Relaxed point defects in HfZrO4 (P-4m2)

Each is one defect in a periodic cell, named by the atoms that it adds and removes. Nearby atoms may have rearranged, and its site needn't be the most stable one. Unless it was free, the lattice is the bulk crystal's, which may come from another functional.

Co in place of one Hf atom (CoHf9O40Zr10, charge +1, atomic moments summing to 3.8 μB), loosely relaxed in r2SCAN:
60
Lattice="3.5889 7.1778 -5.2154 3.5889 7.1778 5.2154 7.1778 -3.5889 -5.2154" pbc="T T T"
Zr 8.931 1.887 -7.821
Zr 8.951 5.402 -7.77
O 10.783 5.384 -6.829
O 7.14 5.535 -6.74
O 8.921 -0.002 -6.334
O 9.02 7.244 -6.277
O 8.974 3.617 -6.127
Hf 7.11 3.519 -5.285
Hf 10.82 7.213 -5.333
Hf 7.181 -0.193 -5.194
Hf 7.248 7.117 -5.108
O 7.201 -2.092 -4.254
O 7.198 1.795 -4.225
O 7.327 5.229 -4.194
O 10.797 5.502 -4.229
O 3.574 5.672 -4.248
O 10.724 8.906 -4.236
O 7.226 9.035 -4.236
O 8.827 -0.129 -3.743
O 5.506 -0.043 -3.698
O 5.266 3.626 -3.698
O 8.868 7.165 -3.682
O 9.221 3.546 -3.462
O 5.832 7.1 -3.467
O 12.117 10.839 -3.467
Zr 8.96 1.657 -2.713
Zr 8.972 8.969 -2.668
Zr 5.385 1.79 -2.616
Zr 5.403 5.359 -2.554
Zr 8.965 5.396 -2.632
Zr 5.425 8.875 -2.608
O 3.53 1.703 -1.603
O 7.239 1.885 -1.602
O 10.809 5.338 -1.57
O 3.573 5.38 -1.609
O 7.216 8.892 -1.592
O 10.728 9.05 -1.592
O 7.216 5.231 -1.526
O 5.338 3.522 -1.061
O 9.018 7.105 -1.076
O 5.438 10.767 -1.12
O 8.926 10.84 -1.077
O 5.382 7.146 -0.912
O 1.681 -0.071 -0.732
O 9.089 3.665 -0.732
Hf 3.538 3.549 -0.116
Hf 7.245 7.244 -0.07
Hf 7.176 10.953 0.024
Hf 7.11 3.644 0.107
Hf 3.589 7.175 0.124
O 3.563 5.259 0.99
O 7.034 5.534 1.023
O 7.163 8.968 0.991
O 5.493 3.598 1.535
O 5.529 10.89 1.474
O 5.139 7.216 1.752
Zr 5.395 9.104 2.504
Zr 5.391 5.367 2.582
O 3.547 5.436 3.651
Co 3.59 7.173 4.906

Co in place of one Hf atom (CoHf9O40Zr10, charge +3, atomic moments summing to 1.9 μB), loosely relaxed in r2SCAN:
60
Lattice="3.5889 7.1778 -5.2154 3.5889 7.1778 5.2154 7.1778 -3.5889 -5.2154" pbc="T T T"
O 11.008 4.342 -9.546
Zr 8.995 1.783 -7.854
Zr 8.935 5.318 -7.725
O 7.212 1.724 -6.781
O 10.804 5.352 -6.815
O 7.212 5.486 -6.659
O 9.027 7.21 -6.322
O 8.951 3.682 -6.114
Hf 7.219 0.191 -5.348
Hf 10.781 7.183 -5.255
Hf 7.269 7.251 -5.269
Hf 7.176 3.784 -5.109
O 3.529 5.446 -4.437
O 7.1 1.926 -4.213
O 10.765 5.431 -4.188
O 10.767 8.901 -4.187
O 6.909 5.584 -4.064
O 7.045 8.966 -4.1
O 5.696 -0.194 -3.76
O 8.668 -0.052 -3.713
O 8.902 7.202 -3.747
O 5.225 3.606 -3.62
O 4.883 7.448 -3.596
O 8.809 3.722 -3.538
O 12.27 10.778 -3.53
Zr 5.413 1.687 -2.679
Zr 8.888 1.862 -2.682
Zr 9.076 5.506 -2.567
Zr 9.027 8.987 -2.624
Zr 5.47 5.285 -2.456
Zr 5.502 9.177 -2.434
O 3.613 5.618 -1.694
O 7.153 1.882 -1.561
O 3.577 1.692 -1.517
O 10.814 5.571 -1.49
O 7.271 9.136 -1.48
O 7.309 5.245 -1.438
O 1.902 3.677 -1.073
O 5.536 7.19 -1.091
O 8.943 7.25 -1.111
O 1.733 -0.158 -0.961
O 5.342 3.682 -1.015
O 5.401 10.802 -1.043
O 9.055 10.848 -1.015
O 9.111 3.431 -0.904
Co 7.217 13.868 -0.424
Hf 3.669 7.185 -0.059
Hf 3.6 3.562 0.018
Hf 7.251 7.096 -0.001
Hf 7.264 10.64 0.029
Hf 7.237 3.583 0.076
O 3.408 5.371 0.922
O 7.125 5.436 1.127
O 7.296 8.818 1.07
O 5.372 3.58 1.538
O 5.574 10.74 1.53
O 5.25 7.181 1.572
Zr 5.466 5.384 2.611
Zr 5.372 8.995 2.611
O 3.578 5.371 3.497

Co in place of one Hf atom (CoHf9O40Zr10, charge -3, atomic moments summing to 2 μB), loosely relaxed in r2SCAN:
60
Lattice="3.5889 7.1778 -5.2154 3.5889 7.1778 5.2154 7.1778 -3.5889 -5.2154" pbc="T T T"
Zr 9.069 1.777 -7.833
Zr 8.944 5.384 -7.837
O 7.131 5.206 -6.83
O 10.7 5.414 -6.738
O 9.011 3.548 -6.286
O 8.881 7.129 -6.198
O 12.478 7.116 -6.237
Hf 7.246 -0.023 -5.344
Hf 7.067 7.156 -5.259
Hf 7.193 3.524 -5.228
Hf 10.676 7.172 -5.162
O 7.259 5.382 -4.275
Co 3.595 7.178 -4.344
O 7.319 8.915 -4.278
O 10.647 9.024 -4.273
O 7.219 1.675 -4.22
O 10.726 5.309 -4.206
O 7.114 -1.555 -4.083
O 3.658 5.141 -4.087
O 8.94 3.526 -3.743
O 5.525 7.186 -3.672
O 12.36 7.196 -3.653
O 12.431 10.756 -3.674
O 5.07 0.019 -3.553
O 5.697 3.566 -3.556
O 9.109 7.145 -3.564
O 8.85 10.795 -3.567
Zr 5.383 1.793 -2.61
Zr 8.971 1.784 -2.603
Zr 9.001 5.282 -2.642
Zr 5.412 5.378 -2.621
Zr 5.281 8.984 -2.613
Zr 8.97 8.97 -2.603
O 7.153 1.64 -1.595
O 3.612 1.945 -1.597
O 7.225 5.565 -1.617
O 10.763 5.624 -1.648
O 7.115 8.947 -1.635
O 10.828 8.995 -1.633
O 7.178 12.322 -1.648
O 3.653 5.351 -1.528
O 1.877 0.024 -1.212
O 8.886 3.564 -1.212
O 5.342 7.219 -1.072
O 1.878 3.649 -1.019
O 5.475 3.639 -0.985
O 8.976 7.362 -0.913
O 8.971 10.586 -0.916
Hf 3.587 7.174 -0.053
Hf 7.111 10.787 -0.126
Hf 7.288 3.605 -0.04
Hf 7.163 7.238 -0.015
Hf 3.679 3.589 0.052
O 7.105 5.38 0.941
O 3.64 5.451 1.007
O 7.144 9.086 0.994
O 5.422 7.233 1.473
O 2.007 3.562 1.566
Zr 5.351 5.477 2.574
Zr 5.38 8.976 2.611

Co in place of one Hf atom (CoHf9O40Zr10, charge +2, atomic moments summing to 2.9 μB), loosely relaxed in r2SCAN:
60
Lattice="3.5889 7.1778 -5.2154 3.5889 7.1778 5.2154 7.1778 -3.5889 -5.2154" pbc="T T T"
O 11.05 4.317 -9.52
Zr 9.011 1.746 -7.879
Zr 8.921 5.286 -7.735
O 10.797 5.347 -6.827
O 7.18 5.489 -6.692
O 9.012 7.194 -6.296
O 8.938 3.706 -6.128
Hf 7.232 0.185 -5.354
Hf 7.235 7.267 -5.263
Hf 10.78 7.15 -5.23
Hf 7.166 3.774 -5.116
O 3.554 5.364 -4.286
O 7.112 1.911 -4.222
O 10.724 5.392 -4.187
O 10.735 8.901 -4.215
O 6.886 5.567 -4.125
O 7.093 9.006 -4.125
O 5.727 -0.206 -3.73
O 8.684 -0.032 -3.696
O 8.884 7.184 -3.716
O 5.272 3.566 -3.598
O 8.777 3.716 -3.563
O 5.04 7.414 -3.611
O 12.247 10.744 -3.533
Zr 5.435 1.642 -2.689
Zr 8.89 1.885 -2.671
Zr 9.023 8.977 -2.63
Zr 5.419 5.309 -2.52
Zr 9.061 5.471 -2.536
Zr 5.494 9.163 -2.462
O 7.16 1.89 -1.566
O 3.595 5.594 -1.629
O 10.806 8.893 -1.581
O 3.613 1.721 -1.533
O 7.257 5.319 -1.483
O 10.817 5.653 -1.529
O 7.256 9.119 -1.5
O 1.738 -0.042 -1.057
O 1.921 3.679 -1.056
O 5.498 7.212 -1.079
O 8.939 7.259 -1.078
O 9.105 3.543 -0.969
O 5.366 3.732 -0.995
O 5.395 10.782 -1.019
O 9.035 10.835 -1.001
Co 7.253 13.862 -0.343
Hf 3.653 7.194 -0.072
Hf 3.635 3.599 0.019
Hf 7.27 3.582 0.029
Hf 7.212 7.099 -0.023
Hf 7.256 10.65 0.053
O 3.43 5.395 0.978
O 7.145 5.431 1.102
O 7.306 8.821 1.063
O 5.282 7.178 1.527
O 5.481 10.696 1.533
O 5.363 3.598 1.563
Zr 5.44 5.392 2.597
Zr 5.383 8.948 2.644
O 3.571 5.359 3.566

Co in place of one Hf atom (CoHf23O96Zr24, charge -1, atomic moments summing to 3.8 μB), relaxed in r2SCAN:
144
Lattice="0 -7.1778 -10.4308 7.1778 10.7667 0 7.1778 -10.7667 0" pbc="T T T"
Hf 7.176 -14.447 -10.423
Hf 7.176 -10.79 -10.418
Hf 3.534 -7.168 -10.409
Hf 10.817 -7.169 -10.41
Hf 7.176 -3.555 -10.407
Hf 7.177 0.104 -10.421
O 7.178 -16.281 -9.441
O 7.175 -12.591 -9.446
O 3.636 -9.009 -9.433
O 7.173 -8.969 -9.433
O 10.71 -9.011 -9.432
O 7.175 -5.381 -9.428
O 3.645 -5.33 -9.431
O 10.705 -5.333 -9.431
O 3.591 -1.789 -9.405
O 7.174 -1.752 -9.435
O 10.757 -1.792 -9.403
O 7.175 1.942 -9.441
O 1.748 -3.616 -8.857
O 12.603 -3.617 -8.856
O 5.424 0.043 -8.854
O 5.423 -10.787 -8.849
O 8.925 -10.785 -8.85
O 2.069 -7.168 -8.774
O 5.371 -7.173 -8.845
O 8.976 -7.173 -8.845
O 12.282 -7.169 -8.774
O 5.435 -3.559 -8.842
O 8.913 -3.559 -8.843
O 8.922 0.042 -8.85
Zr 5.392 -12.579 -7.825
Zr 8.959 -12.577 -7.827
Zr 5.377 -8.971 -7.837
Zr 8.973 -8.971 -7.838
Zr 1.795 -5.4 -7.816
Zr 5.377 -5.374 -7.835
Zr 8.968 -5.374 -7.834
Zr 12.551 -5.402 -7.813
Zr 5.396 -1.765 -7.825
Zr 8.953 -1.766 -7.823
Zr 5.377 1.829 -7.817
Zr 8.973 1.83 -7.817
O 7.177 -12.559 -6.796
O 3.59 -8.985 -6.78
O 7.176 -8.961 -6.803
O 10.759 -8.976 -6.78
O 3.592 -5.358 -6.781
O 7.171 -5.388 -6.792
O 10.756 -5.351 -6.782
O 3.587 -1.788 -6.8
O 7.172 -1.772 -6.78
O 10.762 -1.792 -6.799
O 7.174 1.812 -6.786
O 7.176 5.389 -6.787
O 5.383 -10.772 -6.216
O 8.97 -10.767 -6.217
O 5.373 -7.176 -6.223
O 8.974 -7.168 -6.222
O 1.792 -3.574 -6.22
O 5.387 -3.572 -6.216
O 8.958 -3.572 -6.214
O 12.56 -3.573 -6.217
O 5.38 0.004 -6.216
O 8.968 -0.001 -6.214
O 5.384 3.602 -6.194
O 8.965 3.595 -6.195
Hf 7.175 -10.76 -5.222
Hf 3.591 -7.176 -5.201
Hf 7.174 -7.17 -5.234
Hf 10.756 -7.176 -5.2
Hf 3.589 -3.585 -5.213
Hf 7.172 -3.582 -5.208
Hf 10.758 -3.583 -5.216
Hf 14.353 -3.589 -5.214
Hf 3.588 0.006 -5.218
Hf 7.176 0.001 -5.206
Hf 10.764 0.009 -5.216
Hf 7.174 3.585 -5.193
O 7.173 -12.555 -4.226
O 7.173 -8.966 -4.228
O 3.587 -5.378 -4.207
O 7.176 -5.38 -4.211
O 10.764 -5.378 -4.209
O 3.584 -1.785 -4.212
O 7.176 -1.791 -4.204
O 10.765 -1.785 -4.21
O 3.582 1.793 -4.201
O 7.173 1.795 -4.2
O 10.764 1.796 -4.2
O 7.174 5.387 -4.201
O 5.371 -7.168 -3.646
O 8.982 -7.171 -3.645
O 1.8 -3.589 -3.642
O 5.373 -3.579 -3.631
O 8.981 -3.579 -3.629
O 12.553 -3.589 -3.641
O 1.773 0.004 -3.623
O 5.384 0.004 -3.636
O 8.964 0.005 -3.635
O 12.573 0.007 -3.623
O 5.372 3.586 -3.619
O 8.976 3.588 -3.618
Zr 5.4 -8.961 -2.605
Zr 8.954 -8.964 -2.604
Zr 5.385 -5.38 -2.602
Zr 8.968 -5.38 -2.605
Zr 1.776 -1.794 -2.604
Zr 5.372 -1.781 -2.589
Zr 8.982 -1.781 -2.59
Zr 12.576 -1.794 -2.606
Zr 5.373 1.786 -2.582
Zr 8.98 1.788 -2.583
Zr 5.386 5.392 -2.597
Zr 8.967 5.392 -2.595
O 7.176 -8.756 -1.632
O 3.588 -5.382 -1.573
O 10.764 -5.383 -1.574
O 7.177 -5.34 -1.588
O 7.176 -1.785 -1.583
O 3.56 -1.735 -1.57
O 10.793 -1.736 -1.568
O 3.558 1.743 -1.564
O 10.794 1.74 -1.564
O 7.176 1.793 -1.577
O 7.176 5.35 -1.577
O 7.176 8.759 -1.632
O 5.359 -7.141 -0.995
O 8.993 -7.14 -0.994
O 5.371 -3.565 -1.008
O 8.981 -3.564 -1.007
O 1.681 0.005 -0.959
O 5.38 0.005 -0.996
O 8.971 0.004 -0.995
O 12.672 0.001 -0.958
O 5.372 3.571 -1
O 8.981 3.569 -1
O 5.358 7.147 -0.991
O 8.995 7.146 -0.99
Co 7.175 -10.759 -0.047
Hf 3.596 -3.601 0
Hf 10.759 -3.596 -0.003
Hf 7.176 0.003 -0.005
Hf 3.592 3.611 -0.006
Hf 10.76 3.609 -0.003

Co in place of one Hf atom (CoHf23O96Zr24, charge -2, atomic moments summing to 2.9 μB), relaxed in r2SCAN:
144
Lattice="0 -7.1778 -10.4308 7.1778 10.7667 0 7.1778 -10.7667 0" pbc="T T T"
Hf 7.176 -14.467 -10.407
Hf 3.601 -10.774 -10.43
Hf 7.177 -10.815 -10.416
Hf 7.178 -7.175 -10.422
Hf 3.595 -3.581 -10.429
Hf 10.759 -3.585 -10.427
Hf 7.178 -3.54 -10.401
Hf 7.179 0.107 -10.405
O 7.178 -12.616 -9.429
O 3.679 -8.99 -9.448
O 7.179 -8.995 -9.446
O 10.674 -8.994 -9.447
O 3.681 -5.363 -9.446
O 7.177 -5.362 -9.437
O 10.677 -5.367 -9.445
O 3.587 -1.796 -9.411
O 10.769 -1.796 -9.411
O 7.178 -1.739 -9.415
O 7.177 -16.203 -9.349
O 7.178 1.845 -9.345
O 5.428 -10.798 -8.85
O 8.929 -10.799 -8.851
O 2.023 -7.178 -8.807
O 5.457 -7.177 -8.823
O 8.899 -7.177 -8.822
O 12.332 -7.179 -8.807
O 1.82 -3.621 -8.84
O 5.429 -3.558 -8.834
O 8.926 -3.558 -8.834
O 12.537 -3.621 -8.84
O 5.358 0.029 -8.838
O 8.998 0.029 -8.838
Zr 5.386 -12.586 -7.825
Zr 8.971 -12.587 -7.825
Zr 5.38 -8.979 -7.844
Zr 8.976 -8.98 -7.844
Zr 1.773 -5.412 -7.821
Zr 5.383 -5.378 -7.833
Zr 8.973 -5.378 -7.832
Zr 12.584 -5.413 -7.819
Zr 5.39 -1.768 -7.816
Zr 8.965 -1.769 -7.815
Zr 5.407 1.821 -7.822
Zr 8.948 1.822 -7.821
O 7.178 -12.56 -6.79
O 3.591 -8.985 -6.795
O 7.177 -8.98 -6.797
O 10.764 -8.985 -6.795
O 3.591 -5.37 -6.793
O 7.178 -5.38 -6.788
O 10.765 -5.371 -6.793
O 3.589 -1.796 -6.793
O 7.177 -1.793 -6.781
O 10.767 -1.796 -6.793
O 7.177 1.797 -6.743
O 7.179 5.379 -6.744
O 5.381 -10.777 -6.233
O 8.976 -10.777 -6.234
O 5.379 -7.181 -6.208
O 8.976 -7.181 -6.207
O 1.788 -3.576 -6.202
O 5.384 -3.58 -6.206
O 8.971 -3.581 -6.205
O 12.567 -3.575 -6.202
O 5.39 -0.011 -6.205
O 8.965 -0.012 -6.206
O 5.395 3.588 -6.199
O 8.961 3.588 -6.2
Hf 7.178 -10.761 -5.243
Hf 3.591 -7.183 -5.206
Hf 7.177 -7.191 -5.217
Hf 10.764 -7.182 -5.207
Hf 3.589 -3.59 -5.206
Hf 7.177 -3.601 -5.209
Hf 10.767 -3.59 -5.207
Hf 3.586 0.002 -5.223
Hf 7.177 -0.002 -5.192
Hf 10.769 0.002 -5.223
Hf 7.178 3.594 -5.171
Hf 7.178 7.19 -5.193
O 7.179 -12.54 -4.21
O 7.176 -8.987 -4.216
O 3.586 -5.387 -4.213
O 7.177 -5.4 -4.213
O 10.769 -5.388 -4.213
O 3.609 -1.788 -4.214
O 7.178 -1.805 -4.208
O 10.745 -1.789 -4.214
O 3.613 1.789 -4.212
O 7.177 1.793 -4.185
O 10.743 1.789 -4.213
O 7.178 5.401 -4.183
O 1.804 0.002 -3.67
O 12.551 0.003 -3.67
O 5.371 -7.188 -3.629
O 8.983 -7.189 -3.629
O 1.807 -3.58 -3.623
O 5.385 -3.596 -3.627
O 8.969 -3.597 -3.627
O 12.55 -3.579 -3.623
O 5.402 -0.001 -3.625
O 8.953 -0.001 -3.626
O 5.397 3.593 -3.617
O 8.959 3.592 -3.617
Zr 5.399 -9 -2.584
Zr 8.957 -9.002 -2.586
Zr 5.388 -5.397 -2.598
Zr 8.968 -5.398 -2.597
Zr 1.779 -1.763 -2.583
Zr 5.383 -1.796 -2.595
Zr 8.972 -1.797 -2.596
Zr 12.576 -1.761 -2.585
Zr 5.387 1.788 -2.586
Zr 8.97 1.788 -2.586
Zr 5.391 5.399 -2.586
Zr 8.965 5.399 -2.587
O 7.178 -8.786 -1.607
O 3.59 -5.384 -1.577
O 10.766 -5.384 -1.578
O 7.178 -5.332 -1.593
O 3.58 -1.811 -1.58
O 7.178 -1.776 -1.587
O 10.775 -1.813 -1.58
O 3.579 1.812 -1.578
O 7.178 1.775 -1.571
O 10.777 1.811 -1.577
O 7.178 5.336 -1.573
O 7.178 8.783 -1.604
O 1.77 0 -1.061
O 12.586 -0.001 -1.059
O 5.369 -7.132 -0.975
O 8.984 -7.134 -0.976
O 5.385 -3.584 -1.002
O 8.97 -3.584 -1.002
O 5.368 0.002 -0.991
O 8.988 0.001 -0.991
O 5.386 3.585 -0.991
O 8.969 3.585 -0.99
O 5.37 7.132 -0.972
O 8.988 7.13 -0.971
Co 7.176 -10.769 -0.005
Hf 10.755 -3.599 0
Hf 3.52 0.004 -0.012
Hf 10.835 -0.002 -0.011

Co in place of one Hf atom (CoHf23O96Zr24, atomic moments summing to 4.7 μB), relaxed in r2SCAN:
144
Lattice="0 -7.1778 -10.4308 7.1778 10.7667 0 7.1778 -10.7667 0" pbc="T T T"
Hf 7.18 -10.766 -10.41
Co 0.003 -7.173 -10.43
Hf 3.56 -7.171 -10.389
Hf 10.8 -7.175 -10.389
Hf 7.181 -3.581 -10.409
O 7.178 -16.337 -9.488
O 7.177 -12.572 -9.453
O 7.179 -1.773 -9.451
O 7.184 1.991 -9.49
O 3.634 -9.026 -9.424
O 10.728 -9.027 -9.42
O 7.177 -8.949 -9.421
O 7.181 -5.399 -9.421
O 3.635 -5.316 -9.421
O 10.721 -5.321 -9.421
O 3.593 -1.791 -9.4
O 10.76 -1.792 -9.399
O 5.326 -7.172 -8.859
O 9.032 -7.175 -8.859
O 1.704 -3.623 -8.871
O 12.648 -3.624 -8.87
O 5.475 0.048 -8.865
O 8.884 0.047 -8.864
O 5.435 -10.783 -8.844
O 8.92 -10.783 -8.845
O 2.084 -7.171 -8.77
O 12.279 -7.172 -8.771
O 5.445 -3.561 -8.848
O 8.915 -3.563 -8.846
Zr 5.4 -12.586 -7.825
Zr 8.96 -12.583 -7.826
Zr 5.386 -8.969 -7.831
Zr 8.971 -8.972 -7.83
Zr 1.831 -5.395 -7.809
Zr 5.387 -5.372 -7.833
Zr 8.97 -5.376 -7.833
Zr 12.526 -5.397 -7.807
Zr 5.405 -1.762 -7.827
Zr 8.958 -1.764 -7.826
Zr 5.349 1.821 -7.806
Zr 9.005 1.822 -7.808
O 7.179 -12.581 -6.8
O 3.603 -8.982 -6.767
O 7.179 -8.952 -6.8
O 10.754 -8.98 -6.766
O 3.607 -5.351 -6.772
O 7.178 -5.392 -6.79
O 10.749 -5.352 -6.772
O 3.595 -1.781 -6.801
O 7.18 -1.753 -6.785
O 10.764 -1.783 -6.798
O 7.179 1.83 -6.829
O 7.179 5.393 -6.83
O 5.391 -10.772 -6.204
O 8.966 -10.775 -6.206
O 5.381 -7.173 -6.232
O 8.977 -7.17 -6.233
O 1.807 -3.581 -6.231
O 5.399 -3.566 -6.221
O 8.96 -3.566 -6.22
O 12.55 -3.583 -6.231
O 5.379 0.015 -6.219
O 8.978 0.015 -6.218
O 5.38 3.604 -6.199
O 8.977 3.601 -6.199
Hf 7.177 -14.368 -5.237
Hf 7.177 -10.764 -5.203
Hf 3.6 -7.181 -5.199
Hf 7.18 -7.163 -5.239
Hf 10.755 -7.181 -5.197
Hf 3.602 -3.589 -5.218
Hf 7.179 -3.579 -5.204
Hf 10.756 -3.587 -5.216
Hf 3.587 -0.003 -5.215
Hf 7.179 -0.007 -5.209
Hf 10.77 0 -5.215
Hf 7.177 3.573 -5.214
O 7.178 -12.571 -4.235
O 7.183 -8.961 -4.231
O 3.596 -5.38 -4.205
O 7.186 -5.372 -4.205
O 10.765 -5.378 -4.204
O 3.583 -1.792 -4.205
O 7.183 -1.792 -4.202
O 10.778 -1.79 -4.203
O 3.579 1.786 -4.193
O 7.179 1.796 -4.217
O 10.784 1.788 -4.194
O 7.177 5.369 -4.221
O 5.379 -7.163 -3.658
O 8.991 -7.164 -3.658
O 1.8 -3.605 -3.661
O 12.561 -3.603 -3.66
O 5.376 -3.575 -3.63
O 8.99 -3.574 -3.629
O 1.761 -0.001 -3.595
O 5.394 0 -3.64
O 8.968 0.001 -3.639
O 12.604 0 -3.592
O 5.36 3.577 -3.623
O 9 3.576 -3.623
Zr 5.408 -8.943 -2.615
Zr 8.955 -8.945 -2.616
Zr 5.386 -5.377 -2.608
Zr 8.976 -5.377 -2.608
Zr 1.776 -1.828 -2.621
Zr 5.371 -1.777 -2.586
Zr 8.993 -1.777 -2.586
Zr 12.589 -1.827 -2.619
Zr 5.368 1.778 -2.588
Zr 8.996 1.78 -2.586
Zr 5.387 5.38 -2.611
Zr 8.979 5.379 -2.611
O 7.182 -8.705 -1.652
O 7.182 8.715 -1.651
O 3.592 -5.38 -1.574
O 7.181 -5.377 -1.574
O 10.771 -5.381 -1.574
O 7.182 -1.786 -1.578
O 3.547 -1.682 -1.564
O 10.814 -1.686 -1.56
O 3.55 1.699 -1.554
O 10.814 1.698 -1.553
O 7.181 1.793 -1.585
O 7.183 5.394 -1.578
O 5.345 -7.14 -1.007
O 9.015 -7.136 -1.006
O 5.373 -3.553 -1.009
O 8.988 -3.554 -1.009
O 5.389 0.005 -0.996
O 8.972 0.005 -0.994
O 5.378 3.565 -1.01
O 8.986 3.563 -1.009
O 5.345 7.151 -1.005
O 9.018 7.151 -1.005
O 1.609 0.011 -0.924
O 12.754 0.006 -0.922
Hf 7.181 -7.222 -0.026
Hf 3.602 -3.605 -0.001
Hf 10.759 -3.603 -0.002
Hf 7.181 0.003 -0.023
Hf 3.605 3.614 -0.008
Hf 10.759 3.61 -0.004
Hf 7.182 7.231 -0.028
